Relaxed surfaces of LaBa2Fe3O9 (P4/mmm)

Miller indices refer to the conventional cell with roughly a = 3.9 Å, c = 11.8 Å. A slab's termination, or an adsorbate's site, needn't be the most stable one. Unless it was free, the lattice is the bulk crystal's, which may come from another functional.

A (001) slab (2 Ba, 3 Fe, 1 La and 9 O atoms, net moment 4.1 μB), relaxed in r2SCAN with the first 5 atoms held:
15
Lattice="3.9138 0 0 0 3.9138 0 0 0 25.8571" pbc="T T F"
O 1.957 0 11.638
O 0 1.957 11.638
Fe 1.957 1.957 11.809
O 1.957 1.957 13.674
Ba 0 0 13.816
Fe 1.957 1.957 8.014
O 1.957 0 8.063
O 0 1.957 8.063
La 0 0 9.788
O 1.957 1.957 9.905
O 1.957 0 15.851
O 0 1.957 15.851
Fe 1.957 1.957 15.952
Ba 0 0 17.772
O 1.957 1.957 17.861

A (001) slab (2 Ba, 3 Fe, 1 La and 9 O atoms, net moment 3.9 μB), relaxed in r2SCAN with the first 5 atoms held:
15
Lattice="3.9138 0 0 0 3.9138 0 0 0 25.7221" pbc="T T F"
Fe 1.957 1.957 11.907
O 1.957 0 12.077
O 0 1.957 12.077
La 0 0 13.861
O 1.957 1.957 13.861
O 1.957 0 7.943
O 0 1.957 7.943
Fe 1.957 1.957 7.999
Ba 0 0 9.843
O 1.957 1.957 10.038
O 1.957 0 15.705
O 0 1.957 15.705
Fe 1.957 1.957 15.825
Ba 0 0 17.679
O 1.957 1.957 17.739

A (110) slab (8 Ba, 12 Fe, 4 La and 36 O atoms, net moment 16 μB), relaxed in r2SCAN:
60
Lattice="5.5349 0 0 0 11.9219 0 0 0 26.8698" pbc="T T F"
O 1.283 5.961 8.043
O 4.021 1.743 8.269
O 4.021 10.179 8.269
Ba 2.76 3.948 9.064
Ba 2.76 7.974 9.064
O 0.319 0 9.214
O 5.52 3.731 9.199
O 5.52 8.191 9.199
Fe 5.403 1.911 9.314
Fe 0.179 5.961 9.341
Fe 5.403 10.011 9.314
La 2.816 0 9.466
O 4.159 5.961 10.312
O 1.443 1.912 10.444
O 1.443 10.01 10.444
O 1.368 5.961 10.683
O 4.228 1.663 10.868
O 4.228 10.259 10.868
O 2.803 3.903 11.931
O 2.803 8.019 11.931
Fe 2.725 2.022 12.032
Ba 0.002 3.958 12.016
Ba 0.002 7.964 12.016
Fe 2.725 9.9 12.032
La 0.038 0 12.138
O 2.636 0 12.101
Fe 2.804 5.961 12.059
O 1.32 1.89 13.301
O 1.32 10.032 13.301
O 4.202 5.961 13.359
O 1.435 5.961 13.511
O 4.087 1.89 13.569
O 4.087 10.032 13.569
La 2.805 0 14.732
O 5.403 0 14.769
Fe 5.493 2.022 14.837
Fe 0.036 5.961 14.811
Fe 5.493 9.9 14.837
O 0.036 3.903 14.939
Ba 2.77 3.958 14.854
O 0.036 8.019 14.939
Ba 2.77 7.964 14.854
O 1.461 1.663 16.002
O 1.461 10.259 16.002
O 4.136 5.961 16.187
O 4.211 1.912 16.425
O 4.211 10.01 16.425
O 1.392 5.961 16.558
La 0.049 0 17.404
Fe 2.947 5.961 17.529
Fe 2.636 1.911 17.556
Fe 2.636 10.011 17.556
O 3.086 0 17.656
O 2.752 3.731 17.671
O 2.752 8.191 17.671
Ba 5.528 3.948 17.806
Ba 5.528 7.974 17.806
O 1.254 1.743 18.601
O 1.254 10.179 18.601
O 4.05 5.961 18.826

A (100) slab (6 Ba, 9 Fe, 3 La and 27 O atoms, net moment 11.1 μB), relaxed in r2SCAN with the first 15 atoms held:
45
Lattice="3.9138 0 0 0 11.9219 0 0 0 25.5845" pbc="T T F"
O 1.957 0 11.814
O 0 1.784 11.814
Fe 1.957 1.954 11.814
O 1.957 3.819 11.814
O 0 5.961 11.814
Fe 1.957 5.961 11.814
O 1.957 8.103 11.814
Fe 1.957 9.967 11.814
O 0 10.138 11.814
La 0 0 13.771
O 1.957 1.784 13.771
Ba 0 3.961 13.771
O 1.957 5.961 13.771
Ba 0 7.961 13.771
O 1.957 10.138 13.771
O 0 5.961 7.809
O 1.957 3.712 7.854
Fe 1.957 5.961 7.933
O 1.957 8.21 7.854
O 1.957 0 8.043
O 0 1.815 8.022
Fe 1.957 1.948 7.987
Fe 1.957 9.974 7.987
O 0 10.107 8.022
La 0 0 9.741
Ba 0 3.954 9.764
Ba 0 7.968 9.764
O 1.957 1.832 9.94
O 1.957 5.961 9.85
O 1.957 10.09 9.94
O 1.957 0 15.711
O 0 1.807 15.787
Fe 1.957 1.957 15.801
O 1.957 3.834 15.848
O 0 5.961 15.795
Fe 1.957 5.961 15.798
O 1.957 8.088 15.848
Fe 1.957 9.965 15.801
O 0 10.115 15.787
La 0 0 17.464
Ba 0 3.969 17.654
O 1.957 5.961 17.719
Ba 0 7.953 17.654
O 1.957 1.68 17.791
O 1.957 10.242 17.791

A (101) slab (6 Ba, 9 Fe, 3 La and 27 O atoms, net moment 11 μB), relaxed in r2SCAN with the first 20 atoms held:
45
Lattice="3.9138 0 0 0 12.5479 0 0 0 27.5121" pbc="T T F"
O 1.957 1.797 11.507
O 1.957 8.411 11.619
O 0 3.832 12.175
Fe 1.957 3.832 12.175
La 0 10.106 12.175
O 1.957 11.801 12.731
O 1.957 5.867 12.843
Ba 0 1.322 13.411
Fe 1.957 7.639 13.425
O 0 7.801 13.478
O 1.957 3.222 14.034
O 1.957 9.496 14.034
O 0 11.191 14.591
Fe 1.957 11.353 14.644
Ba 0 5.122 14.658
O 1.957 0.577 15.225
O 1.957 7.191 15.337
O 0 2.612 15.894
Fe 1.957 2.612 15.894
La 0 8.886 15.894
O 1.957 9.873 8.086
La 0 11.204 8.694
O 1.957 0.444 9.001
O 1.957 7.322 9.146
Fe 1.957 8.922 9.648
Ba 0 2.531 9.77
O 0 9.11 9.852
O 1.957 4.303 10.412
O 1.957 10.718 10.444
Ba 0 6.362 10.783
Fe 1.957 0.04 10.88
O 0 12.469 10.864
O 1.957 10.611 16.401
O 1.957 4.613 16.81
Ba 0 0.019 17.126
Fe 1.957 6.51 17.098
O 0 6.44 17.223
O 1.957 8.272 17.697
O 1.957 1.995 17.851
O 0 10.025 18.195
Fe 1.957 10.09 18.266
Ba 0 3.754 18.357
O 1.957 11.808 19.005
Fe 1.957 1.009 19.515
O 0 1.423 19.814
